Relaxed structures: HfB2 on GaP(001)

The contact is strained to fit the semiconductor's face, in one or more orientations, and the learned potential PET-MAD chose the terminations. DFT then relaxed each cell, with the semiconductor's middle held.

A periodic cell with two interfaces (B40Ga24Hf25P27), relaxed in r2SCAN:
116
Lattice="3.8537 3.8537 0 -7.7075 3.8537 0 -1.0408 1.0753 39.325" pbc="T T T"
P 0 1.927 0.681
P -3.854 5.781 0.681
P 0 5.781 0.681
Ga -1.927 1.927 2.044
Ga -5.781 5.781 2.044
Ga -1.927 5.781 2.044
P -5.781 3.854 3.406
P -1.927 3.854 3.406
P 1.927 3.854 3.406
Ga -3.854 3.854 4.769
Ga 0 3.854 4.769
Ga -3.854 7.707 4.769
P -0.01 1.927 6.126
P -3.843 5.78 6.127
P 0.003 5.78 6.139
Ga -1.925 1.911 7.511
Ga -5.781 5.78 7.46
Ga -1.923 5.79 7.505
P -5.779 3.89 8.848
P 1.928 3.811 8.858
P -1.922 3.852 8.857
Ga -0.001 3.835 10.228
Ga -3.851 3.87 10.21
Ga -3.848 7.697 10.204
P -0.341 1.872 11.605
P -3.487 5.807 11.604
P 0.013 5.791 11.569
Hf -2.249 2.263 13.54
Hf 0.783 3.065 13.529
Hf -4.588 4.567 13.522
Hf -1.563 5.374 13.533
Hf -3.835 7.677 13.48
B -0.472 1.77 15.188
B -4.092 2.776 15.184
B -5.906 3.289 15.176
B -0.99 3.571 15.189
B -2.819 4.064 15.187
B 2.099 4.346 15.179
B 0.281 4.858 15.183
B -6.399 5.108 15.173
B -3.336 5.867 15.186
B -5.114 6.381 15.173
Hf -2.285 2.275 16.907
Hf 0.798 3.049 16.903
Hf -4.604 4.586 16.903
Hf -1.523 5.36 16.905
Hf -3.83 7.672 16.903
B -0.49 1.76 18.622
B -4.085 2.792 18.625
B -5.889 3.299 18.624
B -1.001 3.564 18.629
B -2.806 4.07 18.627
B 2.083 4.335 18.625
B 0.279 4.842 18.625
B -6.396 5.105 18.626
B -3.316 5.875 18.622
B -5.116 6.383 18.626
Hf -2.288 2.275 20.345
Hf 0.795 3.047 20.344
Hf -4.6 4.587 20.344
Hf -1.516 5.359 20.345
Hf -3.828 7.67 20.345
B -0.491 1.758 22.061
B -4.085 2.792 22.066
B -5.886 3.3 22.065
B -1.002 3.562 22.067
B -2.804 4.069 22.064
B 2.083 4.335 22.062
B 0.279 4.838 22.065
B -6.394 5.107 22.065
B -3.313 5.876 22.062
B -5.114 6.383 22.066
Hf -2.291 2.274 23.788
Hf 0.797 3.046 23.786
Hf -4.599 4.59 23.78
Hf -1.516 5.353 23.783
Hf -3.825 7.673 23.786
B -0.492 1.764 25.512
B -4.102 2.785 25.507
B -5.869 3.301 25.51
B -1.009 3.542 25.505
B -2.813 4.056 25.506
B 2.086 4.332 25.513
B 0.268 4.823 25.519
B -6.382 5.123 25.51
B -3.304 5.886 25.505
B -5.104 6.404 25.5
Hf -2.304 2.29 27.175
Hf 0.809 3.033 27.186
Hf -4.611 4.63 27.157
Hf -1.498 5.307 27.167
Hf -3.82 7.667 27.16
P -4.871 3.019 29.117
P -1.029 3.361 29.09
P -4.971 6.533 29.088
Ga -2.995 6.851 30.445
Ga -2.949 3.005 30.487
Ga 0.862 3.009 30.486
P -6.862 4.926 31.823
P -2.974 4.938 31.834
P 0.914 4.929 31.842
Ga -1.041 1.073 33.216
Ga -4.913 4.932 33.181
Ga -1.036 4.93 33.187
P -4.895 3.002 34.556
P -1.041 3.002 34.556
P -4.895 6.856 34.556
Ga -2.968 3.002 35.919
Ga 0.886 3.002 35.919
Ga -2.968 6.856 35.919
P -6.821 4.929 37.281
P -2.968 4.929 37.281
P 0.886 4.929 37.281
Ga -1.041 1.075 38.644
Ga -4.895 4.929 38.644
Ga -1.041 4.929 38.644

A periodic cell with two interfaces (B72Ga40Hf45P45), relaxed in r2SCAN:
202
Lattice="3.8537 3.8537 0 -11.5612 7.7075 0 3.2032 0.6511 39.6874" pbc="T T T"
P 0 1.927 0.681
P -7.708 5.781 0.681
P -3.854 5.781 0.681
P 0 5.781 0.681
P -7.708 9.634 0.681
Ga -1.927 1.927 2.044
Ga 1.927 1.927 2.044
Ga -5.781 5.781 2.044
Ga -1.927 5.781 2.044
Ga -5.781 9.634 2.044
P -1.927 3.854 3.406
P 1.927 3.854 3.406
P -9.634 7.707 3.406
P -5.781 7.707 3.406
P -1.927 7.707 3.406
Ga -3.854 3.854 4.769
Ga 0 3.854 4.769
Ga 3.854 3.854 4.769
Ga -7.708 7.707 4.769
Ga -3.854 7.708 4.769
P -0.004 1.932 6.125
P -7.702 5.774 6.126
P -3.834 5.778 6.137
P -0.019 5.782 6.136
P -7.705 9.634 6.119
Ga -1.939 1.94 7.473
Ga 1.931 1.934 7.476
Ga -5.767 5.765 7.476
Ga -1.926 5.779 7.543
Ga -5.78 9.622 7.479
P 1.942 3.873 8.82
P -9.631 7.706 8.817
P -5.794 7.683 8.826
P -1.933 3.822 8.891
P -1.914 7.734 8.891
Ga 0.038 3.806 10.184
Ga 3.868 3.844 10.177
Ga -7.72 7.715 10.187
Ga -3.883 7.744 10.185
Ga -3.849 3.848 10.298
P -7.697 9.64 11.548
P 0.362 1.896 11.571
P -0.15 5.669 11.585
P -3.678 5.879 11.585
P -4.204 9.65 11.573
Hf 2.334 1.483 13.542
Hf 0.21 3.644 13.51
Hf 3.231 4.461 13.532
Hf -7.046 7.057 13.537
Hf -4.026 7.881 13.506
Hf -6.152 10.039 13.544
Hf -4.906 4.909 13.57
Hf -1.908 5.761 13.565
Hf 1.093 6.614 13.572
B 0.647 1.9 15.249
B 3.65 2.752 15.246
B 1.934 3.187 15.244
B 4.935 4.043 15.249
B -8.751 7.478 15.249
B -5.748 8.335 15.244
B -7.466 8.768 15.246
B -4.461 9.622 15.249
B -1.048 2.338 15.255
B -1.473 4.055 15.264
B -3.19 4.481 15.268
B 1.518 4.9 15.252
B -0.186 5.339 15.261
B -3.628 6.184 15.261
B -5.331 6.622 15.253
B -0.625 7.042 15.268
B -2.342 7.467 15.263
B -2.765 9.184 15.255
Hf 2.374 1.481 17.004
Hf 0.232 3.618 17.012
Hf 3.233 4.473 17.006
Hf -4.905 4.908 17.015
Hf -1.907 5.761 17.017
Hf 1.092 6.614 17.014
Hf -7.046 7.048 17.007
Hf -4.045 7.904 17.011
Hf -6.188 10.041 17.004
B 0.662 1.903 18.756
B -1.049 2.336 18.762
B 3.658 2.761 18.757
B 1.949 3.192 18.758
B -1.479 4.045 18.761
B 4.946 4.049 18.758
B -3.19 4.478 18.765
B 1.518 4.901 18.762
B -0.192 5.333 18.759
B -3.621 6.188 18.76
B -5.332 6.62 18.762
B -0.624 7.044 18.765
B -8.759 7.472 18.758
B -2.334 7.476 18.762
B -5.762 8.329 18.759
B -7.471 8.76 18.757
B -2.765 9.185 18.763
B -4.475 9.617 18.757
Hf 2.376 1.478 20.515
Hf 0.233 3.619 20.517
Hf 3.233 4.475 20.515
Hf -4.903 4.905 20.518
Hf -1.907 5.762 20.518
Hf 1.091 6.616 20.517
Hf -7.045 7.045 20.517
Hf -4.048 7.902 20.519
Hf -6.187 10.042 20.515
B 0.662 1.904 22.268
B -1.05 2.336 22.274
B 3.66 2.761 22.273
B 1.949 3.193 22.268
B -1.481 4.046 22.271
B 4.947 4.049 22.271
B -3.191 4.478 22.275
B 1.517 4.903 22.272
B -0.192 5.334 22.272
B -3.621 6.187 22.276
B -5.33 6.619 22.276
B -0.625 7.044 22.277
B -8.758 7.471 22.271
B -2.333 7.476 22.275
B -5.76 8.328 22.274
B -7.469 8.759 22.271
B -2.763 9.185 22.276
B -4.472 9.616 22.276
Hf 2.38 1.476 24.019
Hf 0.231 3.621 24.02
Hf 3.232 4.475 24.017
Hf -1.909 5.761 24.029
Hf 1.089 6.615 24.022
Hf -7.041 7.045 24.028
Hf -4.05 7.903 24.031
Hf -1.046 8.757 24.03
Hf -6.186 10.045 24.023
B 0.659 1.904 25.768
B 3.655 2.753 25.774
B 1.952 3.193 25.769
B -1.482 4.047 25.788
B 4.938 4.041 25.773
B -3.195 4.463 25.796
B 1.524 4.909 25.775
B -0.192 5.333 25.783
B -3.628 6.181 25.793
B 2.808 6.198 25.775
B -5.321 6.627 25.792
B -0.627 7.029 25.789
B -2.338 7.466 25.79
B -5.755 8.343 25.797
B -7.469 8.758 25.786
B -2.758 9.194 25.789
B -4.469 9.63 25.789
B -4.906 11.325 25.782
Hf 2.377 1.474 27.468
Hf 0.236 3.615 27.469
Hf 3.231 4.48 27.465
Hf -1.918 5.763 27.514
Hf 1.11 6.591 27.541
Hf -7.026 7.042 27.51
Hf -4.05 7.944 27.495
Hf -1.047 8.721 27.489
Hf -6.216 10.07 27.539
P 3.301 2.728 29.456
P 3.111 6.26 29.456
P -4.514 6.42 29.487
P -0.664 6.788 29.473
P -4.477 9.936 29.473
Ga 1.279 2.579 30.757
Ga -2.584 6.446 30.851
Ga 1.243 6.463 30.857
Ga -6.392 10.252 30.857
Ga -2.568 10.276 30.863
P -2.554 4.521 32.215
P 1.254 4.498 32.163
P 5.154 4.512 32.16
P -6.451 8.346 32.22
P -2.578 8.358 32.221
Ga 3.205 4.505 33.524
Ga -0.637 4.501 33.567
Ga -8.371 8.363 33.568
Ga -4.511 8.356 33.564
Ga -0.641 8.36 33.561
P 3.203 2.578 34.919
P -4.504 6.432 34.919
P -0.65 6.432 34.919
P 3.203 6.432 34.919
P -4.504 10.285 34.919
Ga 1.276 2.578 36.281
Ga -2.577 6.432 36.281
Ga 1.276 6.432 36.281
Ga -6.431 10.285 36.281
Ga -2.577 10.285 36.281
P -2.577 4.505 37.644
P 1.276 4.505 37.644
P 5.13 4.505 37.644
P -6.431 8.359 37.644
P -2.577 8.359 37.644
Ga -0.65 4.505 39.006
Ga 3.203 4.505 39.006
Ga -8.358 8.359 39.006
Ga -4.504 8.359 39.006
Ga -0.65 8.359 39.006
